Relaxed structures: WS2 on MoSe2

In the stack, the two sheets are strained by up to about 3% to share a cell.

The stack (Mo12S26Se24W13), relaxed in r2SCAN+rVV10:
75
Lattice="11.45 0 0 -5.725 9.916 0 0 0 23.9468" pbc="T T F"
Se 1.908 0 6.999
Se 7.633 0 6.999
Se -0.954 1.653 6.999
Se 4.771 1.653 6.999
Se 1.908 3.305 6.999
Se 7.633 3.305 6.999
Se -0.954 4.958 6.999
Se 4.771 4.958 6.999
Se -3.817 6.611 6.999
Se 1.908 6.611 6.999
Se -0.954 8.263 6.999
Se 4.771 8.263 6.999
Mo 0 0 8.658
Mo 5.725 0 8.659
Mo 2.863 1.652 8.659
Mo 8.587 1.653 8.659
Mo 0.001 3.306 8.658
Mo 5.725 3.306 8.66
Mo -2.862 4.958 8.659
Mo 2.863 4.958 8.66
Mo 0 6.611 8.659
Mo 5.725 6.61 8.66
Mo -2.862 8.262 8.659
Mo 2.862 8.264 8.659
Se 7.631 0.002 10.32
Se -0.954 1.654 10.315
Se 4.772 1.651 10.322
Se 1.911 3.304 10.319
Se 7.634 3.308 10.321
Se -0.952 4.96 10.32
Se 4.771 4.958 10.323
Se -3.817 6.61 10.322
Se 1.908 6.611 10.322
Se -0.954 8.263 10.323
Se 4.767 8.263 10.319
Se -3.817 9.913 10.318
S 2.072 0.682 13.824
S 10.438 1.44 13.826
S 7.356 2.202 13.82
S 4.273 2.968 13.818
S 1.188 3.731 13.822
S -1.895 4.491 13.821
S 6.475 5.254 13.818
S 3.394 6.018 13.819
S 0.31 6.78 13.818
S -2.772 7.545 13.819
S 5.598 8.306 13.822
S 2.514 9.066 13.82
S -0.57 9.833 13.818
W 0.31 0.17 15.385
W 8.677 0.932 15.384
W 5.595 1.696 15.383
W 2.512 2.459 15.384
W -0.572 3.221 15.385
W 7.796 3.983 15.383
W 4.714 4.747 15.383
W 1.631 5.51 15.383
W -1.451 6.272 15.383
W 6.916 7.035 15.383
W 3.834 7.797 15.384
W 0.75 8.56 15.382
W -2.332 9.324 15.383
S 2.071 0.679 16.947
S 10.439 1.441 16.947
S 7.356 2.204 16.947
S 4.274 2.967 16.946
S 1.191 3.73 16.946
S -1.892 4.492 16.946
S 6.476 5.255 16.946
S 3.392 6.018 16.945
S 0.311 6.781 16.946
S -2.773 7.543 16.946
S 5.595 8.306 16.946
S 2.511 9.068 16.946
S -0.571 9.832 16.945
